Relaxed structures from a DFT study of these cases:
- (cyclopentadienyl)tris(dimethylamido)hafnium adsorbed on a full inhibitor layer of 2,2,6,6-tetramethyl-3,5-heptanedione (enol) (bound by Hthd → C11H19O2* + ½ H2; 1.9 per nm²) on bare Ru(0001)
- the reaction HfCp(NMe2)3 → C11H22HfN3* + H* (by C-H scission; HfCp(NMe2)3 = (cyclopentadienyl)tris(dimethylamido)hafnium) at a full inhibitor layer of 2,2,6,6-tetramethyl-3,5-heptanedione (enol) (bound by Hthd → C11H19O2* + ½ H2; 1.9 per nm²) on bare Ru(0001)
- the reaction [C11H19O2]* + HfCp(NMe2)3 → NMe2* + [C11H19O2]Hf(C5H5)(NMe2)2* (HfCp(NMe2)3 = (cyclopentadienyl)tris(dimethylamido)hafnium) at a full inhibitor layer of 2,2,6,6-tetramethyl-3,5-heptanedione (enol) (bound by Hthd → C11H19O2* + ½ H2; 1.9 per nm²) on bare Ru(0001)
- the reaction HfCp(NMe2)3 → Hf(C5H5)(NMe2)2* + NMe2* (HfCp(NMe2)3 = (cyclopentadienyl)tris(dimethylamido)hafnium) at a full inhibitor layer of 2,2,6,6-tetramethyl-3,5-heptanedione (enol) (bound by Hthd → C11H19O2* + ½ H2; 1.9 per nm²) on bare Ru(0001)
- (cyclopentadienyl)tris(dimethylamido)hafnium adsorbed on a full inhibitor layer of 2,2,6,6-tetramethyl-3,5-heptanedione (enol) (bound by Hthd → C11H19O2* + ½ H2; 1.9 per nm²), less one molecule per cell, on bare Ru(0001)
- the reaction HfCp(NMe2)3 → C11H22HfN3* + H* (by C-H scission; HfCp(NMe2)3 = (cyclopentadienyl)tris(dimethylamido)hafnium) at a full inhibitor layer of 2,2,6,6-tetramethyl-3,5-heptanedione (enol) (bound by Hthd → C11H19O2* + ½ H2; 1.9 per nm²), less one molecule per cell, on bare Ru(0001)

They can include metastable forms and reference structures, such as a clean host or a free molecule. Learned potentials proposed many of the starting structures, and made any amorphous part.

A slab (C44H80HfN3O6Ru100), relaxed in r2SCAN+rVV10 with the first 50 atoms held:
234
Lattice="13.485 0 0 -6.7425 11.6784 0 0 0 32.5" pbc="T T F"
Ru 0 1.557 6
Ru 2.697 1.557 6
Ru 5.394 1.557 6
Ru 8.091 1.557 6
Ru 10.788 1.557 6
Ru -1.349 3.893 6
Ru 1.348 3.893 6
Ru 4.045 3.893 6
Ru 6.742 3.893 6
Ru 9.439 3.893 6
Ru -2.697 6.229 6
Ru 0 6.229 6
Ru 2.697 6.229 6
Ru 5.394 6.229 6
Ru 8.091 6.229 6
Ru -4.046 8.564 6
Ru -1.349 8.564 6
Ru 1.348 8.564 6
Ru 4.045 8.564 6
Ru 6.742 8.564 6
Ru -5.394 10.9 6
Ru -2.697 10.9 6
Ru 0 10.9 6
Ru 2.697 10.9 6
Ru 5.394 10.9 6
Ru 1.348 0.779 8.126
Ru 4.045 0.779 8.126
Ru 6.742 0.779 8.126
Ru 9.439 0.779 8.126
Ru 12.136 0.779 8.126
Ru 0 3.114 8.126
Ru 2.697 3.114 8.126
Ru 5.394 3.114 8.126
Ru 8.091 3.114 8.126
Ru 10.788 3.114 8.126
Ru -1.349 5.45 8.126
Ru 1.348 5.45 8.126
Ru 4.045 5.45 8.126
Ru 6.742 5.45 8.126
Ru 9.439 5.45 8.126
Ru -2.697 7.786 8.126
Ru 0 7.786 8.126
Ru 2.697 7.786 8.126
Ru 5.394 7.786 8.126
Ru 8.091 7.786 8.126
Ru -4.046 10.121 8.126
Ru -1.349 10.121 8.126
Ru 1.348 10.121 8.126
Ru 4.045 10.121 8.126
Ru 6.742 10.121 8.126
Ru 4.038 3.892 10.242
Ru -2.683 6.229 10.246
Ru -0.006 6.226 10.241
Ru 2.701 6.23 10.243
Ru 5.4 6.234 10.242
Ru -1.35 8.549 10.245
Ru 1.348 8.57 10.239
Ru 4.046 8.557 10.208
Ru 6.736 8.563 10.241
Ru 2.696 10.897 10.248
Ru 10.806 1.546 10.281
Ru -0.012 1.556 10.284
Ru 2.701 1.552 10.259
Ru 5.385 1.555 10.253
Ru 8.079 1.556 10.253
Ru -1.347 3.906 10.27
Ru 1.331 3.884 10.259
Ru 6.747 3.897 10.253
Ru 9.445 3.894 10.251
Ru 8.1 6.23 10.266
Ru -4.039 8.574 10.259
Ru -5.38 10.91 10.256
Ru -2.691 10.908 10.252
Ru -0.01 10.913 10.261
Ru 5.394 10.899 10.266
Ru 1.356 0.782 12.292
Ru 6.685 0.799 12.331
Ru 9.393 0.776 12.291
Ru 2.689 3.121 12.274
Ru 10.785 3.096 12.306
Ru 5.379 3.158 12.279
Ru 8.091 3.155 12.275
Ru 1.379 5.463 12.272
Ru 4.053 5.475 12.261
Ru 6.766 5.466 12.28
Ru 9.425 5.468 12.294
Ru -2.708 7.778 12.295
Ru -0.011 7.784 12.273
Ru 2.684 7.778 12.262
Ru 5.367 7.767 12.314
Ru 8.115 7.764 12.286
Ru -4.022 10.122 12.29
Ru -1.318 10.077 12.328
Ru 1.344 10.07 12.275
Ru 6.813 10.094 12.312
Ru 12.129 0.696 12.391
Ru 0.008 3.145 12.358
Ru 4.04 10.093 12.383
Ru 4.003 0.83 12.497
Ru -1.334 5.463 12.536
H 8.52 0.384 14.076
O 6.189 0.996 14.328
H 4.684 4.147 14.322
C 4.619 9.238 14.301
O 11.805 0.037 14.378
O 10.706 3.031 14.398
O -0.051 3.612 14.358
H 1.944 6.551 14.4
H 1.571 9.611 14.446
O 6.946 9.593 14.409
C 4.201 10.714 14.4
C 3.878 0.127 14.521
C 4.891 1.246 14.482
C -0.472 4.855 14.549
O -1.361 9.995 14.477
H 2.181 4.794 14.633
C -1.928 5.192 14.61
H 6.302 3.481 14.715
H 3.848 8.606 14.715
C 5.932 8.929 14.792
H 9.821 1.363 14.909
H 2.585 2.744 14.923
H 6.672 6.182 14.898
H 2.965 0.437 15.007
C 9.114 0.55 15.017
H -0.209 7.632 15.029
C -2.303 10.598 15.046
C 5.294 3.652 15.1
C 10.754 4.094 15.058
C 1.838 5.715 15.112
H -2.109 6.122 15.125
H 8.022 7.277 15.164
H 8.168 4.58 15.343
H -4.274 8.878 15.275
H -2.725 8.046 15.446
C 1.971 9.856 15.45
C 3.044 10.932 15.406
C 4.642 2.355 15.543
H 8.409 2.852 15.548
H 4.422 6.689 15.522
C 0.402 5.611 15.589
C 7.114 6.88 15.617
H 8.324 0.819 15.722
C 3.173 2.623 15.843
H 5.371 4.366 15.925
H 2.511 5.925 15.947
C -0.073 7.014 15.928
H 2.309 8.912 15.883
C 8.533 3.817 16.032
C 6.105 7.968 15.975
C -3.443 8.688 15.957
H 1.117 10.215 16.029
H 2.702 1.835 16.43
H 3.089 3.548 16.416
C 10.001 4.082 16.39
C 4.817 7.254 16.37
C -2.795 10.01 16.37
H 7.38 6.328 16.52
H -1.004 7.015 16.493
H -4.734 11.018 16.485
H 6.439 1.839 16.647
H 9.68 6.211 16.558
H 0.677 7.497 16.559
H 10.533 2 16.723
H 0.716 3.742 16.668
H 4.045 7.934 16.733
H 11.305 0.022 16.759
C 5.366 1.904 16.822
H -3.825 8.182 16.845
H -0.794 9.269 16.78
C 3.678 11.064 16.801
H 7.915 3.841 16.935
C 0.378 4.757 16.87
H 7.558 9.285 16.906
C -3.85 10.838 17.102
H 5.019 0.929 17.16
C 10.074 5.395 17.156
H 5.034 6.543 17.173
C 6.632 8.782 17.165
H 3.973 10.085 17.181
C 10.544 2.942 17.261
H -0.629 4.709 17.283
C -1.611 9.754 17.307
H 3.278 0.117 17.447
H -2.397 5.648 17.467
H 5.913 9.538 17.485
H 2.971 11.495 17.514
H 5.182 2.627 17.622
H 11.567 3.135 17.586
H 1.026 5.213 17.624
H -1.243 10.686 17.739
H 6.822 8.108 18.005
H -4.173 10.281 17.986
H 9.462 5.314 18.059
H -1.93 9.104 18.126
H 1.737 9.346 18.107
H 9.915 2.843 18.15
H 7.952 1.399 18.435
H 0.762 11.37 18.508
H 12.607 0.095 18.923
C 7.616 0.595 19.107
H 3.912 8.115 19.093
C 1.842 8.945 19.104
H 6.617 0.887 19.471
H 11.239 1.035 19.54
C 2.985 8.29 19.619
C 12.043 0.358 19.832
H -0.117 9.437 20.042
H 6.393 9.609 19.956
C 0.861 8.986 20.125
N 8.546 0.396 20.193
H 9.066 2.448 20.288
H 12.734 0.905 20.492
N 4.765 10.86 20.487
C 5.819 9.932 20.838
C 8.7 1.639 20.938
Hf 2.818 10.455 20.92
C 2.715 7.943 20.963
C 1.399 8.368 21.272
H 5.414 9.037 21.32
H 7.742 1.973 21.366
H 6.534 10.383 21.544
H 3.389 7.438 21.641
H 9.41 1.521 21.759
H 0.907 8.252 22.226
N 2.796 10.798 22.936
H 0.694 10.717 22.978
H 4.853 11.013 23.266
C 1.544 10.803 23.661
C 3.917 11.002 23.825
H 8.155 0.061 24.224
H 10.576 0.281 24.362
H 1.477 9.976 24.388
H 3.984 10.213 24.591

A slab (C44H80HfN3O6Ru100), relaxed in r2SCAN+rVV10 with the first 50 atoms held:
234
Lattice="13.485 0 0 -6.7425 11.6784 0 0 0 32.5" pbc="T T F"
Ru 0 1.557 6
Ru 2.697 1.557 6
Ru 5.394 1.557 6
Ru 8.091 1.557 6
Ru 10.788 1.557 6
Ru -1.349 3.893 6
Ru 1.348 3.893 6
Ru 4.045 3.893 6
Ru 6.742 3.893 6
Ru 9.439 3.893 6
Ru -2.697 6.229 6
Ru 0 6.229 6
Ru 2.697 6.229 6
Ru 5.394 6.229 6
Ru 8.091 6.229 6
Ru -4.046 8.564 6
Ru -1.349 8.564 6
Ru 1.348 8.564 6
Ru 4.045 8.564 6
Ru 6.742 8.564 6
Ru -5.394 10.9 6
Ru -2.697 10.9 6
Ru 0 10.9 6
Ru 2.697 10.9 6
Ru 5.394 10.9 6
Ru 1.348 0.779 8.126
Ru 4.045 0.779 8.126
Ru 6.742 0.779 8.126
Ru 9.439 0.779 8.126
Ru 12.136 0.779 8.126
Ru 0 3.114 8.126
Ru 2.697 3.114 8.126
Ru 5.394 3.114 8.126
Ru 8.091 3.114 8.126
Ru 10.788 3.114 8.126
Ru -1.349 5.45 8.126
Ru 1.348 5.45 8.126
Ru 4.045 5.45 8.126
Ru 6.742 5.45 8.126
Ru 9.439 5.45 8.126
Ru -2.697 7.786 8.126
Ru 0 7.786 8.126
Ru 2.697 7.786 8.126
Ru 5.394 7.786 8.126
Ru 8.091 7.786 8.126
Ru -4.046 10.121 8.126
Ru -1.349 10.121 8.126
Ru 1.348 10.121 8.126
Ru 4.045 10.121 8.126
Ru 6.742 10.121 8.126
Ru 4.041 3.888 10.246
Ru -2.678 6.225 10.246
Ru -0.007 6.219 10.242
Ru 2.711 6.22 10.225
Ru 5.407 6.226 10.228
Ru -1.347 8.546 10.248
Ru 4.055 8.547 10.207
Ru 1.338 8.564 10.231
Ru 6.737 8.574 10.244
Ru -2.689 10.912 10.249
Ru 2.695 10.902 10.239
Ru 5.406 10.897 10.24
Ru -0.01 1.566 10.283
Ru 2.711 1.554 10.258
Ru 5.393 1.555 10.256
Ru 8.082 1.559 10.253
Ru 10.803 1.56 10.271
Ru -1.343 3.909 10.28
Ru 1.333 3.881 10.266
Ru 6.755 3.887 10.258
Ru 9.445 3.899 10.252
Ru 8.105 6.244 10.263
Ru -4.046 8.57 10.275
Ru -5.39 10.901 10.27
Ru -0.006 10.912 10.253
Ru 2.7 7.791 12.243
Ru 12.143 0.708 12.33
Ru 1.368 0.801 12.285
Ru 6.711 0.766 12.326
Ru 9.429 0.757 12.298
Ru 2.709 3.106 12.28
Ru 8.107 3.147 12.276
Ru 10.772 3.116 12.309
Ru 5.392 3.165 12.296
Ru 6.777 5.447 12.273
Ru 1.397 5.459 12.275
Ru 4.072 5.476 12.254
Ru 9.424 5.49 12.283
Ru -2.691 7.765 12.291
Ru -0.012 7.791 12.271
Ru 8.095 7.833 12.328
Ru -4.006 10.149 12.291
Ru -1.316 10.065 12.312
Ru 1.351 10.057 12.263
Ru 3.994 10.081 12.292
Ru 0.01 3.145 12.377
Ru 5.377 7.718 12.388
Ru 4.034 0.816 12.511
Ru 6.8 10.191 12.484
Ru -1.351 5.452 12.581
H 1.716 6.457 13.971
H 8.838 0.09 14.06
O 7.283 8.858 14.062
O 5.663 11.184 14.124
H 5.285 3.896 14.218
O 6.269 0.7 14.331
C 4.849 8.907 14.307
C 4.57 10.337 14.3
O 10.504 3.097 14.397
O -0.111 3.568 14.401
C 6.107 8.19 14.371
O -1.46 9.845 14.438
C 3.881 0.048 14.519
C 4.998 1.061 14.479
H 2.131 4.721 14.482
C -0.515 4.82 14.586
H 7.139 5.51 14.616
H 10.236 1.169 14.651
C -1.955 5.178 14.667
H 4.041 8.334 14.736
H 1.952 9.408 14.683
H 2.924 2.836 14.766
H 6.747 2.967 14.778
C 1.784 5.702 14.811
C 9.553 0.362 14.892
H -0.283 7.602 14.879
H 3.006 0.429 15.026
H 8.334 6.733 15.038
C -2.388 10.468 15.01
C 5.757 3.328 15.059
C 10.717 4.082 15.132
H 4.633 5.955 15.096
H -2.11 6.099 15.21
H -4.243 8.579 15.227
H 2.558 6.13 15.447
C 7.406 6.266 15.368
C 3.523 10.785 15.35
C 4.864 2.2 15.517
C 0.444 5.634 15.499
H -2.634 7.901 15.487
C 6.289 7.267 15.589
C 2.433 9.745 15.615
H 8.853 0.709 15.653
C 3.443 2.707 15.727
H 5.872 4.079 15.839
C -0.011 7.054 15.793
C -3.425 8.492 15.945
C 5.016 6.515 15.954
H 8.797 2.446 16.116
H 2.809 8.864 16.14
H 3.462 3.674 16.234
H 1.653 10.197 16.234
H 2.838 2.03 16.333
H 7.591 5.748 16.309
H 4.237 7.19 16.315
H 0.804 7.601 16.273
C -2.903 9.877 16.321
H -4.898 10.762 16.282
H 8.147 4.048 16.381
H -0.86 7.083 16.475
H 5.148 11.668 16.5
C 10.311 3.921 16.603
H 7.499 8.807 16.555
H 6.433 1.288 16.716
H 11.106 1.913 16.71
C 8.9 3.343 16.716
H 0.948 3.858 16.656
C 4.256 11.065 16.671
C 0.661 4.895 16.831
H 5.221 5.813 16.768
H -3.792 7.984 16.838
C 6.664 8.153 16.789
H -0.864 9.303 16.814
C 5.428 1.691 16.853
H -1.154 3.138 16.983
H 9.692 5.958 17.011
C -4.046 10.665 16.96
H 5.822 8.776 17.087
H 4.56 10.132 17.148
C 11.293 2.878 17.17
H 4.792 0.917 17.279
C -1.731 9.74 17.307
H -3.741 11.662 17.279
C 10.377 5.212 17.409
H 1.464 5.392 17.383
H -2.109 5.647 17.433
H 3.603 11.582 17.379
H -0.226 4.918 17.462
H 5.476 2.515 17.571
H 6.94 7.527 17.643
H -1.439 10.705 17.721
H 8.693 3.09 17.759
H -4.389 10.13 17.85
H 8.187 0.527 18.14
H 2.076 8.622 18.141
H -2.029 9.09 18.135
H 11.139 2.791 18.249
H 10.082 5.002 18.441
H 1.024 10.541 18.564
H 13.042 0.043 18.705
H 4.477 7.627 18.797
C 1.206 11.532 18.979
C 2.383 8.307 19.126
H 7.063 9.492 19.167
H 7.003 0.219 19.412
C 3.647 7.777 19.471
H 11.689 0.727 19.612
C 12.55 0.061 19.689
H 9.469 1.893 19.751
N 2.264 11.512 19.963
C 6.553 9.53 20.141
N 5.404 10.407 20.102
C 1.594 8.364 20.302
H -0.223 0.504 20.403
H 6.268 8.512 20.412
H 0.582 8.738 20.367
C 9.169 1.167 20.523
Hf 3.483 10.023 20.679
C 3.645 7.519 20.861
H 7.296 9.875 20.878
H 8.226 1.533 20.959
H 9.927 1.175 21.309
H 4.467 7.121 21.439
C 2.373 7.878 21.374
H 2.064 7.804 22.406
N 3.623 10.592 22.634
H 1.528 10.575 22.811
H 5.702 10.73 22.811
C 2.421 10.7 23.432
C 4.809 10.793 23.434
H 9.088 0.009 23.914
H 11.544 0.103 23.92
H 2.382 9.945 24.234
H 4.898 10.045 24.238

A slab (C33H57O6Ru100), relaxed in r2SCAN+rVV10 with the first 50 atoms held:
196
Lattice="13.485 0 0 -6.7425 11.6784 0 0 0 25" pbc="T T F"
Ru 0 1.557 6
Ru 2.697 1.557 6
Ru 5.394 1.557 6
Ru 8.091 1.557 6
Ru 10.788 1.557 6
Ru -1.349 3.893 6
Ru 1.348 3.893 6
Ru 4.045 3.893 6
Ru 6.742 3.893 6
Ru 9.439 3.893 6
Ru -2.697 6.229 6
Ru 0 6.229 6
Ru 2.697 6.229 6
Ru 5.394 6.229 6
Ru 8.091 6.229 6
Ru -4.046 8.564 6
Ru -1.349 8.564 6
Ru 1.348 8.564 6
Ru 4.045 8.564 6
Ru 6.742 8.564 6
Ru -5.394 10.9 6
Ru -2.697 10.9 6
Ru 0 10.9 6
Ru 2.697 10.9 6
Ru 5.394 10.9 6
Ru 1.348 0.779 8.126
Ru 4.045 0.779 8.126
Ru 6.742 0.779 8.126
Ru 9.439 0.779 8.126
Ru 12.136 0.779 8.126
Ru 0 3.114 8.126
Ru 2.697 3.114 8.126
Ru 5.394 3.114 8.126
Ru 8.091 3.114 8.126
Ru 10.788 3.114 8.126
Ru -1.349 5.45 8.126
Ru 1.348 5.45 8.126
Ru 4.045 5.45 8.126
Ru 6.742 5.45 8.126
Ru 9.439 5.45 8.126
Ru -2.697 7.786 8.126
Ru 0 7.786 8.126
Ru 2.697 7.786 8.126
Ru 5.394 7.786 8.126
Ru 8.091 7.786 8.126
Ru -4.046 10.121 8.126
Ru -1.349 10.121 8.126
Ru 1.348 10.121 8.126
Ru 4.045 10.121 8.126
Ru 6.742 10.121 8.126
Ru 4.039 3.89 10.246
Ru 9.443 3.9 10.249
Ru -2.679 6.226 10.243
Ru -0.009 6.218 10.246
Ru 2.71 6.22 10.226
Ru 5.405 6.226 10.229
Ru -1.347 8.545 10.248
Ru 4.054 8.549 10.208
Ru 1.339 8.564 10.232
Ru 6.736 8.574 10.243
Ru -2.689 10.912 10.248
Ru 2.694 10.902 10.242
Ru 5.403 10.895 10.241
Ru -0.011 1.566 10.283
Ru 2.711 1.554 10.258
Ru 5.393 1.556 10.256
Ru 8.083 1.558 10.255
Ru 10.802 1.558 10.271
Ru -1.342 3.91 10.278
Ru 1.332 3.88 10.267
Ru 6.753 3.886 10.257
Ru 8.104 6.244 10.26
Ru -4.046 8.57 10.273
Ru -5.391 10.9 10.269
Ru -0.005 10.913 10.252
Ru 2.697 7.792 12.245
Ru 12.146 0.708 12.33
Ru 1.365 0.803 12.285
Ru 6.712 0.764 12.326
Ru 9.429 0.757 12.302
Ru 2.706 3.105 12.28
Ru 8.105 3.145 12.272
Ru 10.766 3.119 12.302
Ru 5.388 3.165 12.296
Ru 6.775 5.449 12.272
Ru 1.393 5.459 12.277
Ru 4.068 5.477 12.255
Ru 9.426 5.489 12.278
Ru -2.691 7.764 12.29
Ru -0.014 7.789 12.273
Ru 8.09 7.836 12.322
Ru -4.007 10.148 12.29
Ru -1.315 10.066 12.307
Ru 1.352 10.058 12.266
Ru 3.989 10.079 12.304
Ru 0.003 3.142 12.378
Ru 5.374 7.719 12.389
Ru 4.034 0.813 12.504
Ru 6.802 10.184 12.486
Ru -1.355 5.454 12.598
H 1.703 6.444 13.985
H 8.872 0.143 14.14
O 7.286 8.846 14.063
O 5.689 11.17 14.116
H 5.256 3.894 14.222
O 6.268 0.696 14.332
C 4.857 8.898 14.322
C 4.59 10.331 14.308
O 10.424 3.13 14.376
O -0.153 3.552 14.401
C 6.111 8.176 14.374
O -1.453 9.843 14.427
C 3.882 0.04 14.514
C 4.997 1.053 14.48
H 2.093 4.691 14.459
H 7.106 5.487 14.521
H 10.359 1.144 14.603
C -0.545 4.811 14.584
C -1.983 5.181 14.68
H 2.914 2.817 14.766
H 6.727 2.962 14.751
C 1.763 5.673 14.808
H 4.044 8.336 14.756
H 1.974 9.437 14.765
C 9.64 0.396 14.924
H -0.283 7.589 14.898
H 3.006 0.418 15.02
H 8.33 6.681 14.964
C -2.389 10.456 14.997
C 5.744 3.322 15.052
C 10.661 4.098 15.126
H 4.622 5.943 15.08
H -2.125 6.099 15.23
H -4.244 8.547 15.198
C 7.403 6.215 15.295
H 2.549 6.074 15.447
H -2.616 7.901 15.417
C 3.576 10.8 15.38
C 4.858 2.191 15.515
C 0.426 5.611 15.501
C 6.303 7.225 15.57
H 9.028 0.829 15.715
C 3.435 2.692 15.727
C 2.468 9.787 15.683
H 5.877 4.067 15.832
C -0.016 7.033 15.807
H 8.601 2.7 15.876
C 5.024 6.486 15.941
C -3.413 8.463 15.9
H 3.452 3.66 16.231
H 7.603 5.645 16.201
H 2.83 8.917 16.237
H -4.909 10.726 16.24
H 2.835 2.013 16.335
H 4.262 7.17 16.319
H 0.804 7.57 16.291
C -2.911 9.851 16.297
H 1.703 10.272 16.296
H 11.969 0.009 16.501
H -0.866 7.062 16.489
H 7.532 8.744 16.543
H 11.077 1.903 16.636
H 0.919 3.82 16.638
C 10.268 3.904 16.599
H 6.431 1.29 16.721
C 8.867 3.293 16.746
H 5.229 5.773 16.743
C 4.352 11.063 16.682
C 0.641 4.858 16.824
H -3.753 7.928 16.788
C 6.714 8.075 16.786
H -0.876 9.282 16.804
C 5.422 1.684 16.852
H -1.173 3.123 16.851
H 8.103 4.054 16.882
C -4.066 10.625 16.929
C 11.288 2.86 17.099
H 9.652 5.926 17.077
H 5.875 8.675 17.133
H 4.688 10.121 17.112
H 4.789 0.904 17.272
C -1.748 9.714 17.29
H -3.767 11.621 17.259
C 10.347 5.172 17.442
H 1.452 5.341 17.377
H 3.708 11.551 17.418
H -0.244 4.881 17.458
H -2.14 5.608 17.462
H 5.456 2.507 17.572
H 8.838 2.644 17.625
H 7.024 7.425 17.609
H -1.461 10.678 17.71
H -4.418 10.082 17.809
H -2.05 9.062 18.114
H 11.196 2.758 18.184
H 10.069 4.929 18.471

A slab (C33H57O6Ru100), relaxed in r2SCAN+rVV10 with the first 50 atoms held:
196
Lattice="13.485 0 0 -6.7425 11.6784 0 0 0 25" pbc="T T F"
Ru 0 1.557 6
Ru 2.697 1.557 6
Ru 5.394 1.557 6
Ru 8.091 1.557 6
Ru 10.788 1.557 6
Ru -1.349 3.893 6
Ru 1.348 3.893 6
Ru 4.045 3.893 6
Ru 6.742 3.893 6
Ru 9.439 3.893 6
Ru -2.697 6.229 6
Ru 0 6.229 6
Ru 2.697 6.229 6
Ru 5.394 6.229 6
Ru 8.091 6.229 6
Ru -4.046 8.564 6
Ru -1.349 8.564 6
Ru 1.348 8.564 6
Ru 4.045 8.564 6
Ru 6.742 8.564 6
Ru -5.394 10.9 6
Ru -2.697 10.9 6
Ru 0 10.9 6
Ru 2.697 10.9 6
Ru 5.394 10.9 6
Ru 1.348 0.779 8.126
Ru 4.045 0.779 8.126
Ru 6.742 0.779 8.126
Ru 9.439 0.779 8.126
Ru 12.136 0.779 8.126
Ru 0 3.114 8.126
Ru 2.697 3.114 8.126
Ru 5.394 3.114 8.126
Ru 8.091 3.114 8.126
Ru 10.788 3.114 8.126
Ru -1.349 5.45 8.126
Ru 1.348 5.45 8.126
Ru 4.045 5.45 8.126
Ru 6.742 5.45 8.126
Ru 9.439 5.45 8.126
Ru -2.697 7.786 8.126
Ru 0 7.786 8.126
Ru 2.697 7.786 8.126
Ru 5.394 7.786 8.126
Ru 8.091 7.786 8.126
Ru -4.046 10.121 8.126
Ru -1.349 10.121 8.126
Ru 1.348 10.121 8.126
Ru 4.045 10.121 8.126
Ru 6.742 10.121 8.126
Ru 4.039 3.892 10.244
Ru -2.682 6.229 10.244
Ru -0.008 6.219 10.246
Ru 2.705 6.225 10.235
Ru 5.409 6.235 10.233
Ru -1.349 8.544 10.247
Ru 1.34 8.565 10.233
Ru 4.043 8.551 10.209
Ru 6.73 8.555 10.233
Ru -5.375 10.919 10.241
Ru -2.685 10.908 10.246
Ru 2.691 10.9 10.244
Ru -0.014 1.56 10.282
Ru 2.707 1.556 10.258
Ru 5.389 1.558 10.258
Ru 8.081 1.56 10.254
Ru 10.806 1.55 10.279
Ru -1.345 3.905 10.274
Ru 1.333 3.884 10.264
Ru 6.752 3.889 10.26
Ru 9.444 3.897 10.255
Ru 8.104 6.24 10.274
Ru -4.045 8.563 10.276
Ru -0.006 10.914 10.257
Ru 5.392 10.909 10.251
Ru 1.357 0.784 12.285
Ru 6.694 0.783 12.329
Ru 9.406 0.757 12.296
Ru 2.698 3.11 12.276
Ru 10.778 3.097 12.305
Ru 5.383 3.169 12.299
Ru 8.099 3.154 12.28
Ru 6.774 5.449 12.284
Ru 1.39 5.46 12.282
Ru 4.063 5.485 12.256
Ru 9.429 5.472 12.294
Ru -2.694 7.764 12.298
Ru -0.016 7.781 12.272
Ru 2.693 7.782 12.251
Ru 8.085 7.828 12.346
Ru -4.004 10.15 12.282
Ru -1.311 10.065 12.311
Ru 1.344 10.058 12.27
Ru 4.019 10.102 12.325
Ru 6.807 10.111 12.266
Ru 12.135 0.681 12.393
Ru 0.007 3.137 12.361
Ru 5.372 7.747 12.39
Ru 4.012 0.815 12.497
Ru -1.345 5.451 12.57
H 8.638 0.158 14.012
H 1.787 6.406 14.114
O 7.205 9.058 14.054
H 4.935 3.927 14.209
O 6.205 0.79 14.334
C 4.766 9.141 14.298
O 5.273 11.576 14.34
O 10.638 3.006 14.391
O -0.116 3.55 14.364
C 6.029 8.4 14.356
O -1.412 9.882 14.441
C 4.404 10.552 14.412
C 3.846 0.023 14.491
C 4.92 1.092 14.474
H 1.758 9.424 14.494
H 2.117 4.667 14.558
C -0.524 4.802 14.552
C -1.974 5.152 14.637
H 6.494 3.144 14.727
H 6.9 5.696 14.681
H 3.969 8.529 14.694
H 9.93 1.233 14.791
H 2.709 2.702 14.821
C 9.252 0.399 14.932
C 1.779 5.636 14.929
H 2.953 0.366 14.992
C 5.487 3.421 15.04
H -0.228 7.58 14.966
C -2.369 10.473 15.001
C 10.736 4.037 15.093
H 4.479 6.268 15.125
H 8.187 6.844 15.051
H -2.143 6.071 15.176
H -4.256 8.631 15.207
C 7.238 6.446 15.413
H -2.656 7.913 15.423
C 3.215 10.817 15.379
C 4.715 2.214 15.52
H 8.188 4.189 15.533
C 0.399 5.566 15.535
C 2.157 9.723 15.481
H 8.454 0.676 15.623
H 2.52 5.997 15.641
C 6.179 7.509 15.609
C 3.262 2.596 15.765
H 5.569 4.189 15.809
H 8.571 2.527 15.925
C -0.045 6.98 15.868
C -3.428 8.51 15.908
C 4.886 6.8 15.991
H 2.519 8.817 15.972
H 1.309 10.097 16.061
C 8.651 3.548 16.278
H 3.219 3.551 16.291
C -2.872 9.875 16.312
H -4.855 10.796 16.328
H 2.727 1.864 16.373
H 7.409 5.931 16.36
H 0.738 7.477 16.445
H 4.132 7.489 16.376
C 10.117 3.943 16.489
H -0.948 6.994 16.478
H 0.743 3.712 16.626
H 7.553 8.89 16.571
H 6.405 1.505 16.697
H 10.895 1.929 16.652
C 5.353 1.755 16.841
C 0.487 4.75 16.835
H 9.616 6.029 16.768
H 5.087 6.073 16.782
H -3.791 7.991 16.796
C 6.595 8.425 16.771
H -0.853 9.227 16.776
C 3.805 11.016 16.789
H 4.706 11.627 16.756
H 5.864 9.219 16.922
C -3.992 10.665 16.986
H 4.841 0.885 17.245
H 8.095 3.642 17.215
H 4.056 10.05 17.231
C 10.836 2.828 17.258
C 10.168 5.244 17.278
C -1.695 9.697 17.278
H -3.663 11.647 17.326
H -0.456 4.776 17.379
H -2.3 5.595 17.449
H 3.074 11.498 17.444
H -1.635 3.114 17.538
H 1.253 5.183 17.484
H 5.281 2.559 17.579
H 6.672 7.844 17.695
H -1.361 10.652 17.686
H -4.331 10.113 17.866
H -2.004 9.061 18.113
H 10.276 2.603 18.169
H 9.703 5.087 18.255
